Relaxed surfaces of MgSe2Zn2S (P3m1)

Miller indices refer to the conventional cell with roughly a = 4.0 Å, c = 9.8 Å. A slab's termination, or an adsorbate's site, needn't be the most stable one. Unless it was free, the lattice is the bulk crystal's, which may come from another functional.

A (01-14) slab (6 Mg, 6 S, 12 Se and 12 Zn atoms), relaxed in r2SCAN with the first 12 atoms held:
36
Lattice="4.0091 0 0 0 17.0027 0 0 0 24.4553" pbc="T T F"
Se 2.005 4.324 11.179
Zn 0 5.747 11.169
Se 2.005 9.997 11.17
Zn 0 11.417 11.166
S 2.005 15.603 11.258
Mg 0 17 11.286
Se 0 7.16 13.182
Zn 2.005 8.583 13.172
Se 0 12.833 13.173
Zn 2.005 14.253 13.169
S 0 1.436 13.261
Mg 2.005 2.833 13.289
Se 2.005 4.24 7.012
S 2.005 9.863 7.143
Se 2.005 15.572 7.05
Zn 0 5.363 7.641
Mg 0 10.985 7.664
Zn 0 16.703 7.655
Zn 2.005 2.968 9.085
Zn 2.005 8.615 9.072
Se 0 1.528 9.205
Se 0 7.189 9.188
Mg 2.005 14.196 9.223
S 0 12.788 9.263
Zn 0 0.136 15.244
Se 2.005 10.043 15.16
Zn 0 11.465 15.234
Se 2.005 15.697 15.163
S 2.005 4.272 15.264
Mg 0 5.688 15.37
Zn 2.005 2.525 16.731
Zn 2.005 13.86 16.696
Mg 2.005 8.216 16.912
Se 0 1.391 17.341
S 0 7.063 17.345
Se 0 12.737 17.324

A (11-20) slab (6 Mg, 6 S, 12 Se and 12 Zn atoms), relaxed in r2SCAN:
36
Lattice="6.9439 0 0 0 9.8091 0 0 0 24.3427" pbc="T T F"
Se 6.941 2.622 6.986
Se 2.295 5.879 7.003
S 4.624 9 7.075
Mg 6.731 0.18 7.538
Zn 4.376 6.839 7.633
Zn 2.051 3.607 7.659
Zn 5.878 3.338 9.051
Zn 1.24 6.631 9.066
Mg 3.513 9.768 9.079
Se 3.547 2.539 9.2
Se 5.866 5.794 9.196
S 1.206 8.977 9.195
Se 0.06 2.529 11.126
Se 2.369 5.82 11.137
S 4.677 8.978 11.121
Zn 2.38 3.363 11.227
Zn 4.693 6.633 11.204
Mg 0.056 9.748 11.222
Zn 5.852 3.363 13.116
Zn 1.221 6.633 13.138
Mg 3.528 9.748 13.121
Se 3.532 2.529 13.217
Se 5.841 5.82 13.206
S 1.205 8.978 13.222
Se 0.075 2.539 15.142
Se 2.394 5.794 15.147
S 4.678 8.977 15.148
Zn 2.406 3.338 15.292
Zn 4.712 6.631 15.277
Mg 0.041 9.768 15.264
Zn 5.523 3.607 16.684
Zn 0.904 6.839 16.71
Mg 3.259 0.18 16.804
Se 5.767 5.879 17.34
S 1.152 9 17.267
Se 3.47 2.622 17.357

A (01-13) slab (5 Mg, 5 S, 10 Se and 10 Zn atoms), relaxed in r2SCAN with the first 10 atoms held:
30
Lattice="4.0091 0 0 -2.0045 14.3076 0 0 0 25.7223" pbc="T T F"
S 0 1.145 11.198
Mg 2.005 2.524 11.421
Se 0 6.823 11.921
Zn 2.005 8.234 12.11
Se 0 12.442 12.707
Zn 2.005 13.848 12.901
S 2.005 3.672 13.578
Mg 0 5.052 13.802
Se 2.005 9.351 14.301
Zn 0 10.762 14.491
Se 0 1.747 7.058
Zn 2.005 2.725 7.807
Se 0 7.364 7.798
Zn 2.005 8.375 8.591
S 0 12.922 8.737
Mg 2.005 14.229 8.908
Se 2.005 4.351 9.612
Zn 0 5.76 9.609
Zn 0 11.4 10.339
Se 2.005 9.954 10.398
Se 0 0.776 15.082
Zn 2.005 2.199 15.378
S 0 6.181 15.982
Mg 2.005 7.557 16.205
Zn 2.005 13.145 16.35
Se 0 11.935 16.817
Zn 0 4.273 17.217
Se 2.005 3.068 17.67
Mg 0 9.749 18.125
S 2.005 8.598 18.409
